Relaxed structures: Fm-3m TbTe(100) on P63/mmc Ti2GaN(10-10)

6 cells of TbTe(100) on 3 of Ti2GaN(10-10), with [011] along [1-210]; the film is strained by +3.3% and +1.6% in the plane and −0.5% along its normal. The learned potential PET-MAD placed the film on the substrate, for up to three pairs of terminations. DFT then relaxed up to 6 Å on each side of the interface, with the rest of the substrate held and the rest of the film rigid, and the same atoms of each slab alone.

The interface (30 Ga, 30 N, 24 Tb, 24 Te and 60 Ti atoms), relaxed in r2SCAN+rVV10:
168
Lattice="8.9791 0 0 0 13.2433 0 0 0 38.4" pbc="T T F"
Ga 0.007 9.93 7.011
Ga 3 9.93 7.011
Ga 5.993 9.93 7.011
Ti 1.498 7.808 7.858
Ti 4.491 7.808 7.858
Ti 7.484 7.808 7.858
Ti 1.502 12.052 7.858
Ti 4.495 12.052 7.858
Ti 7.488 12.052 7.858
N 0.002 0.014 8.473
N 2.995 0.014 8.473
N 5.988 0.014 8.473
N 0.002 6.602 8.474
N 2.995 6.602 8.474
N 5.988 6.602 8.474
Ti 1.498 1.103 9.39
Ti 4.491 1.103 9.39
Ti 7.484 1.103 9.39
Ti 1.499 5.517 9.391
Ti 4.492 5.517 9.391
Ti 7.485 5.517 9.391
Ga 1.498 9.933 9.496
Ga 4.491 9.933 9.496
Ga 7.484 9.933 9.496
Ga 0.007 3.312 10.084
Ga 3 3.312 10.084
Ga 5.993 3.312 10.084
Ti 2.992 7.764 10.298
Ti 5.985 7.764 10.298
Ti 8.978 7.764 10.298
Ti 0.001 12.1 10.298
Ti 2.994 12.1 10.298
Ti 5.987 12.1 10.298
N 1.498 0.034 11.138
N 4.491 0.034 11.138
N 7.484 0.034 11.138
N 1.497 6.587 11.136
N 4.49 6.587 11.136
N 7.483 6.587 11.136
Ti 0 1.167 12.001
Ti 2.993 1.167 12.001
Ti 5.986 1.167 12.001
Ti 0 5.453 11.999
Ti 2.993 5.453 11.999
Ti 5.987 5.453 11.999
Ga 0.002 9.932 11.962
Ga 2.995 9.932 11.962
Ga 5.988 9.932 11.962
Ga 1.496 3.311 12.842
Ga 4.49 3.311 12.842
Ga 7.483 3.311 12.842
Ti 1.496 7.78 12.842
Ti 4.49 7.78 12.842
Ti 7.483 7.78 12.842
Ti 1.496 12.085 12.842
Ti 4.49 12.085 12.842
Ti 7.483 12.085 12.842
N 0 0 13.706
N 2.993 0 13.706
N 5.986 0 13.706
N 0 6.622 13.706
N 2.993 6.622 13.706
N 5.986 6.622 13.706
Ti 1.492 1.138 14.587
Ti 4.494 1.137 14.587
Ti 7.483 1.141 14.605
Ti 1.492 5.484 14.586
Ti 4.494 5.484 14.586
Ti 7.483 5.48 14.605
Ga 1.481 9.932 14.575
Ga 4.505 9.932 14.575
Ga 7.483 9.932 14.569
Ga 2.994 3.311 15.234
Ga 0.018 3.311 15.279
Ga 5.968 3.311 15.279
Ti 2.993 7.81 15.399
Ti 6.007 7.793 15.432
Ti 8.959 7.793 15.432
Ti 2.993 12.055 15.4
Ti 6.007 12.072 15.433
Ti 8.959 12.072 15.433
N 1.49 6.691 16.295
N 4.497 6.691 16.295
N 1.49 13.174 16.296
N 4.497 13.174 16.296
N 7.483 6.71 16.356
N 7.483 13.155 16.356
Ti 2.993 1.111 17.096
Ti 2.993 5.511 17.096
Ti 5.991 1.104 17.174
Ti 8.975 1.104 17.174
Ti 5.991 5.518 17.174
Ti 8.974 5.518 17.174
Ga 0.037 9.933 17.153
Ga 2.994 9.933 17.193
Ga 5.95 9.933 17.153
Ga 1.56 3.311 17.518
Ga 4.426 3.311 17.52
Ga 7.483 3.311 17.461
Ti 1.514 7.799 18.008
Ti 4.473 7.799 18.008
Ti 1.514 12.067 18.009
Ti 4.473 12.067 18.009
Ti 7.483 7.848 18.187
Ti 7.483 12.018 18.188
N 2.994 6.737 18.84
N 2.993 13.129 18.84
N 0.042 6.782 19.05
N 5.945 6.782 19.05
N 0.042 13.085 19.051
N 5.945 13.085 19.051
Ga 0.011 3.312 19.507
Ga 5.976 3.312 19.507
Ti 1.544 1.089 19.594
Ti 4.443 1.089 19.594
Ti 7.483 1.122 19.642
Ti 1.544 5.535 19.595
Ti 4.443 5.535 19.595
Ti 7.483 5.503 19.642
Ga 2.993 3.312 19.777
Te 7.484 9.935 20.596
Tb 0.464 7.731 21.504
Tb 5.524 7.732 21.504
Tb 0.464 12.14 21.504
Tb 5.524 12.14 21.504
Te 2.994 9.939 21.626
Te 2.994 0.879 22.045
Te 2.994 5.754 22.045
Tb 0.691 3.313 22.152
Tb 5.299 3.313 22.153
Te 7.484 1.113 22.296
Te 7.484 5.514 22.295
Tb 7.483 9.942 23.915
Tb 2.995 9.945 24.795
Tb 2.995 0.969 25.047
Tb 2.995 5.679 25.047
Te 0.673 7.836 24.953
Te 5.314 7.837 24.953
Te 0.672 12.054 24.956
Te 5.316 12.054 24.956
Tb 7.484 1.186 25.159
Te 0.829 3.326 25.209
Te 5.158 3.325 25.209
Tb 7.482 5.475 25.16
Te 2.994 1.112 28.027
Te 7.484 1.112 28.027
Te 2.994 5.527 28.027
Te 7.484 5.527 28.027
Te 2.994 9.941 28.027
Te 7.484 9.941 28.027
Tb 0.747 3.318 28.314
Tb 5.237 3.318 28.314
Tb 0.747 7.732 28.314
Tb 5.237 7.732 28.314
Tb 0.747 12.147 28.314
Tb 5.237 12.147 28.314
Tb 2.978 1.104 30.929
Tb 7.467 1.104 30.929
Tb 2.978 5.518 30.929
Tb 7.467 5.518 30.929
Tb 2.978 9.933 30.929
Tb 7.467 9.933 30.929
Te 0.734 3.311 31.435
Te 5.223 3.311 31.435
Te 0.734 7.725 31.435
Te 5.223 7.725 31.435
Te 0.734 12.14 31.435
Te 5.223 12.14 31.435

The strained slab of Fm-3m TbTe(100) alone (24 Tb and 24 Te atoms), relaxed in r2SCAN+rVV10:
48
Lattice="8.9791 0 0 0 13.2433 0 0 0 23.04" pbc="T T F"
Te 2.998 1.09 6.638
Te 2.999 5.509 6.636
Te 3 9.922 6.641
Te 7.49 1.095 6.651
Te 7.488 5.505 6.651
Te 7.488 9.921 6.651
Tb 0.763 3.303 7.245
Tb 5.235 3.3 7.246
Tb 0.757 7.715 7.246
Tb 5.24 7.715 7.246
Tb 0.757 12.129 7.246
Tb 5.242 12.132 7.246
Tb 3.005 1.099 9.749
Tb 3.002 5.506 9.748
Tb 7.489 1.092 9.761
Tb 7.492 5.512 9.761
Tb 3.001 9.923 9.752
Tb 7.494 9.923 9.761
Te 0.755 3.303 10.193
Te 5.249 3.305 10.193
Te 0.759 7.717 10.193
Te 5.245 7.718 10.193
Te 0.759 12.135 10.193
Te 5.245 12.131 10.193
Te 2.996 1.128 12.973
Te 7.486 1.128 12.973
Te 2.996 5.543 12.973
Te 7.486 5.543 12.973
Te 2.996 9.957 12.973
Te 7.486 9.957 12.973
Tb 0.749 3.334 13.26
Tb 5.239 3.334 13.26
Tb 0.749 7.748 13.26
Tb 5.239 7.748 13.26
Tb 0.749 12.163 13.26
Tb 5.239 12.163 13.26
Tb 2.98 1.12 15.875
Tb 7.469 1.12 15.875
Tb 2.98 5.534 15.875
Tb 7.469 5.534 15.875
Tb 2.98 9.949 15.875
Tb 7.469 9.949 15.875
Te 0.736 3.327 16.381
Te 5.225 3.327 16.381
Te 0.736 7.741 16.381
Te 5.225 7.741 16.381
Te 0.736 12.156 16.381
Te 5.225 12.156 16.381
